Relaxed structures: Fm-3m TiN(100) on Ima2 Sr2In2O5(100)

4 cells of TiN(100) on 1 of Sr2In2O5(100), with [01-1] along [001]; the film is strained by +1.2% and −2.8% in the plane and +0.4% along its normal. The learned potential PET-MAD placed the film on the substrate, for up to three pairs of terminations. DFT then relaxed up to 6 Å on each side of the interface, with the rest of the substrate held and the rest of the film rigid, and the same atoms of each slab alone.

The interface (12 In, 24 N, 30 O, 12 Sr and 24 Ti atoms), relaxed in r2SCAN+rVV10:
102
Lattice="5.8194 0 0 0 6.0588 0 0 0 51.2" pbc="T T F"
O 2.901 3.75 6.859
In 2.843 5.621 7.194
O 2.644 0.558 8.877
O 5.486 2.569 9.069
Sr 3.045 2.961 9.253
Sr 0.003 0.275 9.549
O 1.442 4.578 10.88
O 4.338 4.659 10.892
In 5.775 3.071 11.081
In 2.863 0.038 11.224
O 1.397 1.531 11.429
O 4.327 1.492 11.51
Sr 2.935 3.174 12.845
Sr 0.026 5.915 12.845
O 5.522 3.508 13.339
O 2.612 5.58 13.339
In 3.099 0.377 15.111
O 5.189 0.711 15.111
O 2.279 2.318 15.111
In 0.189 2.652 15.111
O 5.522 3.508 16.882
O 2.612 5.58 16.882
Sr 2.935 3.174 17.376
Sr 0.026 5.915 17.376
O 4.338 1.479 18.807
O 1.429 1.55 18.807
In 2.86 0 19.074
In 5.77 3.029 19.074
O 1.429 4.509 19.341
O 4.338 4.579 19.341
Sr 0.026 0.144 20.772
Sr 2.935 2.885 20.772
O 2.612 0.479 21.266
O 5.522 2.551 21.266
In 0.189 3.407 23.037
O 2.279 3.741 23.037
O 5.189 5.347 23.037
In 3.099 5.682 23.037
O 2.612 0.479 24.809
O 5.522 2.551 24.809
Sr 0.015 0.163 25.264
Sr 2.92 2.888 25.326
O 4.308 4.538 26.672
O 1.354 4.573 26.719
In 2.869 6.018 26.934
In 5.776 3.017 27.08
O 4.379 1.399 27.273
O 1.495 1.569 27.263
Sr 0.059 5.816 28.586
Sr 3.06 2.91 28.865
O 5.448 3.515 29.173
O 2.629 5.638 29.155
In 3.11 5.581 31.056
O 3.14 1.814 31.489
Ti 3.178 1.968 33.205
N 1.716 0.452 33.695
N 4.656 0.455 33.697
N 1.725 3.462 33.676
N 4.648 3.461 33.676
Ti 3.197 4.973 33.742
Ti 0.272 1.96 33.81
Ti 0.279 4.976 33.795
Ti 1.762 0.454 35.811
Ti 4.614 0.455 35.813
N 0.278 1.954 35.788
N 3.188 1.955 35.804
Ti 1.765 3.454 35.816
Ti 4.611 3.454 35.818
N 0.279 4.983 35.76
N 3.188 4.984 35.803
Ti 0.279 1.954 37.887
Ti 3.188 1.953 37.933
Ti 0.279 4.984 37.887
Ti 3.188 4.985 37.887
N 1.735 0.444 37.95
N 4.641 0.444 37.951
N 1.735 3.465 37.95
N 4.642 3.465 37.951
N 0.28 1.954 40.039
N 3.189 1.954 40.039
N 0.28 4.983 40.039
N 3.189 4.983 40.039
Ti 1.733 0.44 40.069
Ti 4.643 0.44 40.069
Ti 1.733 3.47 40.069
Ti 4.643 3.47 40.069
N 1.735 0.439 42.174
N 4.644 0.439 42.174
Ti 0.278 1.953 42.154
Ti 3.188 1.953 42.154
N 1.735 3.468 42.174
N 4.644 3.468 42.174
Ti 0.278 4.982 42.154
Ti 3.188 4.982 42.154
Ti 1.735 0.438 44.162
Ti 4.644 0.438 44.162
Ti 1.735 3.467 44.162
Ti 4.644 3.467 44.162
N 0.281 1.954 44.352
N 3.191 1.954 44.352
N 0.281 4.984 44.352
N 3.191 4.984 44.352

The strained slab of Fm-3m TiN(100) alone (24 N and 24 Ti atoms), relaxed in r2SCAN+rVV10:
48
Lattice="5.8194 0 0 0 6.0588 0 0 0 24" pbc="T T F"
N 1.737 0.433 6.658
N 4.647 0.433 6.658
N 1.737 3.462 6.658
N 4.647 3.462 6.658
Ti 0.282 1.947 6.835
Ti 3.192 1.947 6.835
Ti 0.282 4.977 6.835
Ti 3.192 4.977 6.835
N 0.282 1.948 8.813
N 3.192 1.948 8.813
N 0.282 4.977 8.812
N 3.192 4.977 8.813
Ti 1.737 0.433 8.852
Ti 4.647 0.433 8.852
Ti 1.737 3.462 8.852
Ti 4.647 3.462 8.852
Ti 0.283 1.948 10.907
Ti 3.192 1.948 10.907
Ti 0.283 4.977 10.906
Ti 3.193 4.977 10.907
N 1.738 0.433 10.969
N 4.647 0.433 10.969
N 1.738 3.462 10.969
N 4.647 3.462 10.969
N 0.283 1.947 13.046
N 3.193 1.947 13.046
N 0.283 4.977 13.046
N 3.193 4.977 13.046
Ti 1.737 0.434 13.076
Ti 4.646 0.434 13.076
Ti 1.737 3.463 13.076
Ti 4.646 3.463 13.076
N 1.739 0.432 15.181
N 4.648 0.432 15.181
Ti 0.282 1.947 15.161
Ti 3.192 1.947 15.161
N 1.739 3.462 15.181
N 4.648 3.462 15.181
Ti 0.282 4.976 15.161
Ti 3.192 4.976 15.161
Ti 1.739 0.431 17.169
Ti 4.648 0.431 17.169
Ti 1.739 3.461 17.169
Ti 4.648 3.461 17.169
N 0.285 1.948 17.359
N 3.194 1.948 17.359
N 0.285 4.978 17.359
N 3.194 4.978 17.359
